Relaxed structures from a DFT study of Zn on Si's site in SiC (P63mc); 4H polytype, on the Si site with 4 C at 1.89 to 1.90 Å

They can include metastable forms, forms that only their symmetry keeps from distorting, and reference structures, such as a clean host or a free molecule. Many lattices were held, and may come from another functional. Learned potentials proposed many of the starting structures, and made any amorphous part.

A supercell with the defect (80 C, 79 Si and 1 Zn atoms, charge -2), relaxed in r2SCAN:
160
Lattice="-6.1558 10.6622 0 7.6948 -2.6655 -10.0772 -12.3116 -5.3311 0" pbc="T T T"
Si -6.155 -5.331 -10.075
Si -4.595 2.677 -10.071
Si -1.56 2.678 -10.07
Si -3.077 5.306 -10.071
C -6.156 -5.33 -8.19
C -3.077 -5.331 -8.191
C -7.694 -2.666 -8.189
C -4.616 -2.663 -8.191
C -1.539 -2.665 -8.19
C 1.539 -2.664 -8.188
C 4.615 -2.666 -8.193
C -9.235 0 -8.189
C -6.161 0 -8.195
C -3.076 0.005 -8.197
C 0.001 0.001 -8.188
C 3.074 0.001 -8.195
C -10.774 2.667 -8.189
C -7.697 2.661 -8.195
C -4.632 2.657 -8.167
C -1.523 2.659 -8.165
C 1.541 2.665 -8.187
C -6.152 5.332 -8.197
C -3.077 5.348 -8.166
C -0.001 5.332 -8.19
Si -0.001 -3.556 -7.559
Si -7.694 -0.889 -7.557
Si -4.617 -0.879 -7.564
Si -1.542 -0.886 -7.559
Si 1.536 -0.889 -7.559
Si 4.611 -0.891 -7.562
Si -9.235 1.779 -7.557
Si -3.078 1.782 -7.557
Si 3.078 1.777 -7.557
Si -7.688 4.439 -7.564
Si -4.614 4.441 -7.557
Si -1.542 4.442 -7.555
Si 1.536 4.443 -7.559
Si -0.003 7.109 -7.558
Si -4.617 -6.217 -7.548
Si -6.153 -3.553 -7.548
Si -3.079 -3.554 -7.549
Si -6.159 1.775 -7.55
Si 0.002 1.776 -7.548
Si -3.079 7.11 -7.549
C -7.709 -6.225 -5.686
C -9.234 -3.555 -5.663
C -6.155 -3.554 -5.662
C -3.08 -3.554 -5.664
C -10.773 -0.888 -5.662
C -7.696 -0.889 -5.663
C -4.618 -0.873 -5.687
C -1.542 -0.887 -5.663
C 1.532 -0.889 -5.664
C -12.314 1.779 -5.662
C -9.236 1.778 -5.663
C -6.162 1.775 -5.658
C -3.076 1.781 -5.66
C 0.005 1.775 -5.652
C -10.773 4.445 -5.663
C -7.683 4.436 -5.687
C -4.615 4.443 -5.66
C -1.536 4.446 -5.657
C -6.158 7.107 -5.664
C -3.082 7.112 -5.655
Si -6.167 -5.337 -5.014
Si -10.769 -2.667 -5.034
Si -7.686 -2.67 -5.031
Si -4.616 -2.651 -5.015
Si -1.548 -2.67 -5.033
Si -12.31 0.005 -5.036
Si -9.231 0.002 -5.036
Si -6.153 0 -5.034
Si -3.083 0.002 -5.036
Si -0.004 -0.002 -5.034
Si 3.076 -0.004 -5.037
Si -13.855 2.671 -5.033
Si -10.773 2.676 -5.032
Si -7.694 2.67 -5.034
Si -4.619 2.665 -5.04
Si -1.537 2.668 -5.037
Si -9.222 5.326 -5.015
Si -6.157 5.327 -5.037
Si -3.078 5.332 -5.037
Si -4.622 7.996 -5.036
C -4.614 -2.53 -3.199
C -12.434 5.26 -3.198
C -9.114 5.265 -3.199
C -9.263 -5.33 -3.15
C -10.772 -2.665 -3.147
C -7.694 -2.668 -3.148
C -12.306 0.002 -3.148
C -9.234 -0.001 -3.149
C -6.168 0.012 -3.148
C -3.065 0.023 -3.148
C -0.01 0 -3.147
C -13.863 2.641 -3.147
C -7.689 2.649 -3.147
C -10.773 2.669 -3.149
C -4.615 2.664 -3.15
C -1.532 2.674 -3.147
C -6.129 5.332 -3.149
C -3.072 5.323 -3.148
C -7.697 7.995 -3.149
C -4.622 7.995 -3.148
Si -7.685 -4.465 -2.533
Si -10.782 -4.447 -2.521
Si -12.306 -1.772 -2.519
Si -9.223 -1.781 -2.52
Si -6.129 -1.779 -2.533
Si -3.101 -1.777 -2.534
Si -13.851 0.883 -2.52
Si -10.768 0.9 -2.521
Si -7.69 0.89 -2.522
Si -4.619 0.884 -2.525
Si -1.541 0.895 -2.52
Si -15.391 3.553 -2.525
Si -12.324 3.574 -2.532
Si -9.22 3.578 -2.533
Si -6.158 3.554 -2.526
Si -3.078 3.551 -2.521
Zn -10.774 6.218 -2.515
Si -7.705 6.199 -2.533
Si -4.61 6.215 -2.521
Si -6.167 8.879 -2.52
C -10.774 -4.443 -0.624
C -12.31 -1.776 -0.624
C -9.232 -1.777 -0.624
C -6.15 -1.777 -0.627
C -13.849 0.886 -0.624
C -10.771 0.89 -0.624
C -7.693 0.889 -0.622
C -4.617 0.888 -0.626
C -1.539 0.89 -0.623
C -15.391 3.552 -0.629
C -12.313 3.556 -0.627
C -9.23 3.558 -0.627
C -6.156 3.554 -0.626
C -3.078 3.553 -0.624
C -13.85 6.216 -0.627
C -7.694 6.217 -0.625
C -4.614 6.219 -0.623
C -9.235 8.885 -0.627
C -6.156 8.885 -0.623
C -10.772 6.219 -0.474
Si -10.769 -2.666 0
Si -7.683 -2.67 -0.012
Si -15.388 0 0.001
Si -12.308 0.002 0.001
Si -9.232 0.001 -0.002
Si -6.155 -0.009 -0.005
Si -3.081 -0.01 -0.006
Si -0.001 -0.001 0
Si -13.845 2.671 -0.007
Si -10.771 2.678 -0.012
Si -7.702 2.67 -0.005
Si -4.621 2.664 -0.005
Si -15.382 5.332 -0.007
Si -6.164 5.333 -0.004
Si -7.704 7.992 -0.01
Si -4.617 7.997 -0.003
